Relaxed surfaces of PdBe2 (Fd-3m)

Miller indices refer to the conventional cell with roughly a = 6.2 Å. A slab's termination, or an adsorbate's site, needn't be the most stable one. Unless it was free, the lattice is the bulk crystal's, which may come from another functional.

A (111) slab (8 Be and 4 Pd atoms), relaxed in RPBE with the first 6 atoms held:
12
Lattice="4.4484 0 0 -2.2242 3.8525 0 0 0 20.1822" pbc="T T F"
Be 0 1.284 9.41
Be 2.224 1.284 9.41
Be 1.112 3.21 9.41
Pd -1.112 3.21 10.772
Be 3.336 0.642 11.226
Pd 1.112 1.926 11.68
Pd 3.336 0.642 7.297
Be 1.112 1.926 7.56
Pd -1.112 3.21 8.06
Be -1.112 1.978 12.896
Be -2.179 3.827 12.896
Be -0.045 3.827 12.896

A (111) slab (8 Be and 4 Pd atoms), relaxed in RPBE with the first 6 atoms held:
12
Lattice="4.4484 0 0 -2.2242 3.8525 0 0 0 20.1822" pbc="T T F"
Pd 3.336 0.642 6.047
Be 1.112 1.926 6.31
Pd -1.112 3.21 6.81
Be 0 1.284 8.16
Be 2.224 1.284 8.16
Be 1.112 3.21 8.16
Pd -1.112 3.21 9.533
Be 3.336 0.642 9.956
Pd 1.112 1.926 10.843
Be -1.112 1.96 11.674
Be -2.195 3.835 11.674
Be -0.03 3.835 11.674

A (111) slab with H added as an adsorbate (24 Be, 1 H and 12 Pd atoms), relaxed in RPBE with the first 18 atoms held:
37
Lattice="0 7.7049 0 -6.6727 3.8525 0 0 0 20.1822" pbc="T T F"
Pd -1.112 0.642 6.047
Pd -3.336 4.495 6.047
Pd -5.561 8.347 6.047
Be -3.336 1.926 6.31
Be -5.561 5.779 6.31
Be -1.112 5.779 6.31
Pd -5.561 3.21 6.81
Pd -1.112 3.21 6.81
Pd -3.336 7.063 6.81
Be -2.224 1.284 8.16
Be 0 1.284 8.16
Be -3.336 3.21 8.16
Be -4.448 5.137 8.16
Be -2.224 5.137 8.16
Be 0 5.137 8.16
Be -5.561 7.063 8.16
Be -1.112 7.063 8.16
Be -4.448 8.989 8.16
Pd -5.561 3.21 9.541
Pd -1.112 3.21 9.509
Pd -3.336 7.063 9.509
Be -1.11 0.641 9.961
Be -3.339 4.493 9.961
Be -5.561 8.35 9.961
Pd -3.339 1.927 10.739
Pd -5.561 5.776 10.739
Pd -1.11 5.78 10.739
Be -1.118 1.975 11.672
Be -6.642 3.835 11.661
Be -4.479 3.835 11.661
Be -2.179 3.833 11.672
Be -0.039 3.822 11.672
Be -3.33 5.828 11.672
Be -4.409 7.675 11.672
Be -2.27 7.686 11.672
Be -5.561 9.667 11.661
H -5.561 3.21 12.627

A (111) slab with H added as an adsorbate (24 Be, 1 H and 12 Pd atoms), relaxed in RPBE with the first 18 atoms held:
37
Lattice="0 7.7049 0 -6.6727 3.8525 0 0 0 20.1822" pbc="T T F"
Pd -1.112 0.642 6.047
Pd -3.336 4.495 6.047
Pd -5.561 8.347 6.047
Be -3.336 1.926 6.31
Be -5.561 5.779 6.31
Be -1.112 5.779 6.31
Pd -5.561 3.21 6.81
Pd -1.112 3.21 6.81
Pd -3.336 7.063 6.81
Be -2.224 1.284 8.16
Be 0 1.284 8.16
Be -3.336 3.21 8.16
Be -4.448 5.137 8.16
Be -2.224 5.137 8.16
Be 0 5.137 8.16
Be -5.561 7.063 8.16
Be -1.112 7.063 8.16
Be -4.448 8.989 8.16
Pd -1.088 3.197 9.518
Pd -3.336 7.09 9.518
Pd -5.584 10.902 9.518
Be -1.112 0.642 9.945
Be -3.336 4.495 9.943
Be -5.561 8.347 9.945
Pd -3.336 1.94 10.742
Pd -5.548 5.772 10.742
Pd -1.124 5.772 10.742
Be -1.114 1.963 11.655
Be -6.64 3.836 11.655
Be -0.033 3.836 11.655
Be -4.418 7.685 11.655
Be -2.255 7.685 11.655
Be -5.558 9.668 11.655
Be -4.424 3.867 11.763
Be -2.249 3.867 11.763
Be -3.336 5.75 11.763
H -3.336 4.495 12.783

A (111) slab with S added as an adsorbate (24 Be, 12 Pd and 1 S atoms), relaxed in RPBE with the first 18 atoms held:
37
Lattice="0 7.7049 0 -6.6727 3.8525 0 0 0 20.1822" pbc="T T F"
Pd -1.112 0.642 6.047
Pd -3.336 4.495 6.047
Pd -5.561 8.347 6.047
Be -3.336 1.926 6.31
Be -5.561 5.779 6.31
Be -1.112 5.779 6.31
Pd -5.561 3.21 6.81
Pd -1.112 3.21 6.81
Pd -3.336 7.063 6.81
Be -2.224 1.284 8.16
Be 0 1.284 8.16
Be -3.336 3.21 8.16
Be -4.448 5.137 8.16
Be -2.224 5.137 8.16
Be 0 5.137 8.16
Be -5.561 7.063 8.16
Be -1.112 7.063 8.16
Be -4.448 8.989 8.16
Pd -1.112 3.21 9.48
Pd -3.336 7.063 9.48
Pd -5.561 3.21 9.559
Be -1.066 0.615 9.968
Be -3.383 4.468 9.968
Be -5.561 8.4 9.968
Pd -3.33 1.923 10.652
Pd -5.561 5.786 10.652
Pd -1.118 5.775 10.652
Be -1.151 1.982 11.628
Be -0.029 3.791 11.628
Be -2.156 3.858 11.628
Be -3.298 5.835 11.628
Be -4.419 7.644 11.628
Be -2.292 7.71 11.628
Be -0.013 0.008 11.752
Be -4.435 3.86 11.752
Be -5.561 9.616 11.752
S -5.561 3.21 13.324

A (111) slab with S added as an adsorbate (24 Be, 12 Pd and 1 S atoms), relaxed in RPBE with the first 18 atoms held:
37
Lattice="0 7.7049 0 -6.6727 3.8525 0 0 0 20.1822" pbc="T T F"
Be -1.112 1.978 6.036
Be -6.628 3.827 6.036
Be -4.493 3.827 6.036
Be -2.179 3.827 6.036
Be -0.045 3.827 6.036
Be -3.336 5.831 6.036
Be -4.404 7.679 6.036
Be -2.269 7.679 6.036
Be -5.561 9.683 6.036
Pd -3.336 1.926 7.252
Pd -5.561 5.779 7.252
Pd -1.112 5.779 7.252
Be -1.112 0.642 7.706
Be -3.336 4.495 7.706
Be -5.561 8.347 7.706
Pd -5.561 3.21 8.16
Pd -1.112 3.21 8.16
Pd -3.336 7.063 8.16
Be -3.318 3.221 9.55
Be -4.454 5.144 9.524
Be -2.225 5.162 9.529
Be 0 5.162 9.529
Be -5.579 7.074 9.55
Be -4.443 8.997 9.524
Be -2.212 1.31 9.552
Be -0.012 1.31 9.552
Be -1.112 7.07 9.557
Pd -1.112 3.165 10.878
Pd -5.494 3.274 10.861
Pd -3.403 7.126 10.861
Be -5.491 5.757 11.381
Be -3.406 9.609 11.381
Be -1.112 5.914 11.452
Pd -3.3 4.537 11.707
Pd -1.112 8.304 11.681
Pd -5.597 8.39 11.707
S -1.112 4.578 12.953

A (111) slab with C added as an adsorbate (24 Be, 1 C and 12 Pd atoms), relaxed in RPBE with the first 18 atoms held:
37
Lattice="0 7.7049 0 -6.6727 3.8525 0 0 0 20.1822" pbc="T T F"
Pd -1.112 0.642 6.047
Pd -3.336 4.495 6.047
Pd -5.561 8.347 6.047
Be -3.336 1.926 6.31
Be -5.561 5.779 6.31
Be -1.112 5.779 6.31
Pd -5.561 3.21 6.81
Pd -1.112 3.21 6.81
Pd -3.336 7.063 6.81
Be -2.224 1.284 8.16
Be 0 1.284 8.16
Be -3.336 3.21 8.16
Be -4.448 5.137 8.16
Be -2.224 5.137 8.16
Be 0 5.137 8.16
Be -5.561 7.063 8.16
Be -1.112 7.063 8.16
Be -4.448 8.989 8.16
Pd -0.99 3.242 9.55
Pd -5.703 3.293 9.559
Pd -3.303 6.941 9.55
Be -1.149 0.663 9.935
Be -3.293 4.491 10.033
Be -5.536 8.311 10.033
Pd -3.356 1.938 10.188
Pd -1.131 5.734 10.982
Pd -5.532 5.818 10.982
Be -0.052 0.03 11.681
Be -1.131 1.942 11.66
Be -2.247 7.713 11.66
Be -4.504 3.801 11.811
Be -0.109 3.828 11.78
Be -3.37 5.885 11.78
Be -5.544 9.705 11.811
Be -2.467 3.527 11.947
Be -4.288 8.078 11.947
C -3.834 2.214 12.296

A (111) slab with C added as an adsorbate (24 Be, 1 C and 12 Pd atoms), relaxed in RPBE with the first 18 atoms held:
37
Lattice="0 7.7049 0 -6.6727 3.8525 0 0 0 20.1822" pbc="T T F"
Pd -1.112 0.642 6.047
Pd -3.336 4.495 6.047
Pd -5.561 8.347 6.047
Be -3.336 1.926 6.31
Be -5.561 5.779 6.31
Be -1.112 5.779 6.31
Pd -5.561 3.21 6.81
Pd -1.112 3.21 6.81
Pd -3.336 7.063 6.81
Be -2.224 1.284 8.16
Be 0 1.284 8.16
Be -3.336 3.21 8.16
Be -4.448 5.137 8.16
Be -2.224 5.137 8.16
Be 0 5.137 8.16
Be -5.561 7.063 8.16
Be -1.112 7.063 8.16
Be -4.448 8.989 8.16
Pd -5.679 3.279 9.522
Pd -0.997 3.272 9.592
Pd -3.332 6.932 9.592
Be -1.101 0.636 9.984
Be -3.285 4.459 9.999
Be -5.504 8.321 9.999
Pd -3.358 1.939 10.179
Pd -1.15 5.736 11.012
Pd -5.542 5.833 11.012
Be -6.589 3.804 11.732
Be -4.494 3.813 11.68
Be -5.549 9.69 11.68
Be -2.352 3.469 11.818
Be -3.337 5.766 11.759
Be -6.662 7.712 11.759
Be -4.18 8.007 11.818
Be -1.097 1.843 11.888
Be -2.144 7.734 11.888
C -2.816 1.626 12.238

A (111) slab with C added as an adsorbate (24 Be, 1 C and 12 Pd atoms), relaxed in RPBE with the first 18 atoms held:
37
Lattice="0 7.7049 0 -6.6727 3.8525 0 0 0 20.1822" pbc="T T F"
Pd -1.112 0.642 6.047
Pd -3.336 4.495 6.047
Pd -5.561 8.347 6.047
Be -3.336 1.926 6.31
Be -5.561 5.779 6.31
Be -1.112 5.779 6.31
Pd -5.561 3.21 6.81
Pd -1.112 3.21 6.81
Pd -3.336 7.063 6.81
Be -2.224 1.284 8.16
Be 0 1.284 8.16
Be -3.336 3.21 8.16
Be -4.448 5.137 8.16
Be -2.224 5.137 8.16
Be 0 5.137 8.16
Be -5.561 7.063 8.16
Be -1.112 7.063 8.16
Be -4.448 8.989 8.16
Pd -1.248 3.289 9.587
Pd -3.201 7.141 9.587
Pd -5.561 10.759 9.587
Be -1.094 0.652 10.011
Be -3.354 4.505 10.011
Be -5.561 8.327 10.011
Pd -5.561 5.779 10.104
Pd -3.336 1.926 11.064
Pd -1.112 5.779 11.064
Be -0.928 1.939 11.821
Be -2.196 3.836 11.786
Be -6.57 4.005 11.821
Be -4.551 4.005 11.821
Be -3.52 5.792 11.821
Be -6.592 7.539 11.821
Be -4.529 7.539 11.821
Be -2.253 7.688 11.786
Be -5.561 9.664 11.786
C -5.561 5.779 12.215

A (111) slab (24 Be and 12 Pd atoms), relaxed in RPBE with the first 18 atoms held:
36
Lattice="0 7.7049 0 -6.6727 3.8525 0 0 0 20.1822" pbc="T T F"
Pd -1.112 0.642 6.047
Pd -3.336 4.495 6.047
Pd -5.561 8.347 6.047
Be -3.336 1.926 6.31
Be -5.561 5.779 6.31
Be -1.112 5.779 6.31
Pd -5.561 3.21 6.81
Pd -1.112 3.21 6.81
Pd -3.336 7.063 6.81
Be -2.224 1.284 8.16
Be 0 1.284 8.16
Be -3.336 3.21 8.16
Be -4.448 5.137 8.16
Be -2.224 5.137 8.16
Be 0 5.137 8.16
Be -5.561 7.063 8.16
Be -1.112 7.063 8.16
Be -4.448 8.989 8.16
Pd -5.56 3.21 9.521
Pd -1.112 3.21 9.521
Pd -3.336 7.063 9.521
Be -1.112 0.642 9.954
Be -3.336 4.495 9.954
Be -5.561 8.347 9.954
Pd -3.336 1.926 10.818
Pd -5.561 5.779 10.818
Pd -1.112 5.779 10.818
Be -1.112 1.962 11.666
Be -6.642 3.834 11.666
Be -4.48 3.834 11.666
Be -2.193 3.835 11.666
Be -0.031 3.835 11.666
Be -3.336 5.815 11.666
Be -4.417 7.687 11.666
Be -2.255 7.687 11.666
Be -5.561 9.667 11.666

A (111) slab with CH3 added as an adsorbate (24 Be, 1 C, 3 H and 12 Pd atoms), relaxed in RPBE with the first 18 atoms held:
40
Lattice="0 7.7049 0 -6.6727 3.8525 0 0 0 20.1822" pbc="T T F"
Pd -1.112 0.642 6.047
Pd -3.336 4.495 6.047
Pd -5.561 8.347 6.047
Be -3.336 1.926 6.31
Be -5.561 5.779 6.31
Be -1.112 5.779 6.31
Pd -5.561 3.21 6.81
Pd -1.112 3.21 6.81
Pd -3.336 7.063 6.81
Be -2.224 1.284 8.16
Be 0 1.284 8.16
Be -3.336 3.21 8.16
Be -4.448 5.137 8.16
Be -2.224 5.137 8.16
Be 0 5.137 8.16
Be -5.561 7.063 8.16
Be -1.112 7.063 8.16
Be -4.448 8.989 8.16
Pd -1.112 3.21 9.5
Pd -3.336 7.063 9.5
Pd -5.561 3.21 9.553
Be -1.094 0.632 9.962
Be -3.354 4.484 9.962
Be -5.561 8.367 9.962
Pd -3.345 1.931 10.728
Pd -5.561 5.768 10.728
Pd -1.103 5.784 10.728
Be -1.133 1.979 11.651
Be -6.645 3.837 11.689
Be -4.476 3.837 11.689
Be -2.168 3.844 11.651
Be -0.035 3.808 11.651
Be -3.316 5.831 11.651
Be -4.413 7.661 11.651
Be -2.28 7.696 11.651
Be -5.561 9.663 11.689
C -5.561 3.21 13.233
H -6.441 3.719 13.671
H -4.68 3.719 13.671
H -5.561 9.899 13.671
